Relaxed point defects in TbRhSi3 (I4mm)

Each is one defect in a periodic cell, named by the atoms that it adds and removes. Nearby atoms may have rearranged, and its site needn't be the most stable one. Unless it was free, the lattice is the bulk crystal's, which may come from another functional.

One interstitial H atom (HRh2Si6Tb2), relaxed in r2SCAN with the lattice free:
11
Lattice="0.1624 -0.0082 -9.7305 -1.9046 2.0471 -14.5598 4.3182 4.1409 -0.0647" pbc="T T T"
Si -1.661 2.09 -18.63
Si 2.443 4.249 -17.175
Tb -1.84 2.048 -14.566
H 2.885 4.189 -13.601
Si 0.196 2.047 -12.279
Si 1.921 4.193 -12.205
Si 2.177 2.136 -8.96
Si 0.174 2.12 -7.455
Rh 0.146 0.045 -6.385
Tb 2.237 2.195 -4.819
Rh 2.198 2.143 -1.542
